Relaxed structures from a DFT study of the aqueous cleavage of the Si-Ge bond of SiF3-GeH3 (a cluster model of SiGe) by F⁻; 3 further explicit waters

They can include metastable forms and fragments. Learned potentials proposed many of the starting structures.

The reactants' complex (4 F, 1 Ge, 9 H, 3 O and 1 Si atoms, charge -1, singlet), relaxed in B3LYP-D4 in a continuum of water:
18
pbc="F F F"
F 1.377 -0.325 0.997
Si 0.802 -1.002 -0.342
F -0.705 -1.416 0.029
F 0.645 0.217 -1.377
Ge 2.121 -2.798 -1.162
F -1.788 2.229 0.888
O -0.838 0.856 2.873
O -2.959 0.58 -0.736
O 0.305 3.115 -0.36
H 2.169 -3.863 -0.061
H 1.433 -3.322 -2.428
H 3.514 -2.235 -1.466
H -0.003 0.49 2.548
H -1.197 1.383 2.105
H -2.474 -0.252 -0.632
H -2.507 1.21 -0.107
H 0.609 2.36 -0.884
H -0.503 2.774 0.116

The products' complex (4 F, 1 Ge, 9 H, 3 O and 1 Si atoms, charge -1, singlet), relaxed in B3LYP-D4 in a continuum of water:
18
pbc="F F F"
F 1.676 1.163 -0.082
Si 1.149 1.102 1.561
F 2.657 1.576 2.003
F 0.083 2.298 1.208
Ge -2.596 -0.287 0.136
F 0.668 1.166 3.179
O 0.912 0.225 -2.517
O 0.764 -1.979 -0.855
O 0.745 -0.488 1.469
H -4.042 -0.147 -0.376
H -2.51 0.269 1.567
H -2.203 -1.775 0.134
H 1.678 0.236 -3.111
H 0.784 -1.295 -1.565
H 0.826 -0.95 0.601
H 1.207 0.697 -1.71
H -1.652 0.498 -0.786
H -0.148 -2.308 -0.857

An intermediate (4 F, 1 Ge, 9 H, 3 O and 1 Si atoms, charge -1, singlet), relaxed in B3LYP-D4 in a continuum of water:
18
pbc="F F F"
F -1.085 -1.687 1.084
Si -1.902 -0.632 0.107
F -3.282 -1.279 -0.501
F -2.753 -0.049 1.466
Ge -1.166 1.591 -0.382
F -1.033 -1.282 -1.245
O 1.638 -0.912 -1.736
O 1.364 -0.989 2.469
O 2.455 0.566 0.432
H -0.368 1.719 -1.697
H -2.375 2.55 -0.471
H -0.266 2.124 0.757
H 1.934 1.384 0.433
H 2.165 0.085 -0.382
H 0.675 -1.047 -1.61
H 0.519 -1.28 2.087
H 1.713 -0.43 -2.574
H 1.765 -0.431 1.762

An intermediate (4 F, 1 Ge, 9 H, 3 O and 1 Si atoms, charge -1, singlet), relaxed in B3LYP-D4 in a continuum of water:
18
pbc="F F F"
F -0.389 1.834 2.221
Si -1.078 1.076 0.854
F -1.747 2.556 0.393
F -2.501 0.623 1.648
Ge 0.049 -1.011 1.479
F -1.583 0.415 -0.657
O 0.534 1.699 -0.138
O -0.416 -1.302 -2.409
O 1.862 -0.079 -1.539
H -0.285 -1.464 2.936
H 1.609 -0.974 1.471
H -0.284 -2.275 0.626
H -0.498 -2.213 -2.088
H 1.163 2.153 0.447
H 1.119 -0.621 -1.909
H -0.928 -0.763 -1.768
H 1.066 1.013 -0.658
H 2.309 -0.666 -0.909

An intermediate (4 F, 1 Ge, 9 H, 3 O and 1 Si atoms, charge -1, singlet), relaxed in B3LYP-D4 in a continuum of water:
18
pbc="F F F"
F -2.493 0.714 1.979
Si -1.313 1.876 1.74
F -2.418 2.917 1.151
F -0.085 2.973 1.445
Ge 1.743 -1.795 -2.035
F -1.012 1.933 3.339
O -0.504 0.778 0.719
O -1.257 -1.572 0.15
O 1.607 1.153 -0.515
H 0.44 -2.654 -1.629
H 2.754 -2.994 -1.732
H 1.602 -2.122 -3.593
H -0.853 -0.173 0.503
H 0.421 0.979 0.213
H 2.368 1.224 0.085
H -2.122 -1.591 -0.292
H -0.625 -1.934 -0.51
H 1.746 0.288 -1.019

An intermediate (4 F, 1 Ge, 9 H, 3 O and 1 Si atoms, charge -1, singlet), relaxed in B3LYP-D4 in a continuum of water:
18
pbc="F F F"
F 3.561 -0.353 1.509
Si 2.103 0.36 1.71
F 1.566 -0.985 2.579
F 2.64 1.701 0.845
Ge -2.136 -1.784 -0.172
F 1.916 1.292 3.042
O 0.411 1.57 -1.451
O 0.872 0.175 0.591
O -1.771 0.738 -2.301
H -3.205 -1.93 1.007
H -2.067 -3.348 -0.494
H -0.872 -1.829 0.826
H -1.982 -0.044 -1.696
H 1.1 1.392 -2.116
H 0.628 0.999 -0.606
H 0.244 -0.571 0.709
H -0.528 1.235 -1.839
H -2.48 1.383 -2.142

A reactant or product on its own (3 F, 1 Ge, 3 H and 1 Si atoms, singlet), relaxed in B3LYP-D4 in a continuum of water:
8
pbc="F F F"
F -0.537 0.198 -2.225
Si 0.325 -0.375 -0.998
F 0.239 -1.971 -1.153
F 1.845 -0.012 -1.363
Ge -0.368 0.425 1.128
H -0.158 1.944 1.137
H 0.503 -0.27 2.182
H -1.849 0.06 1.293
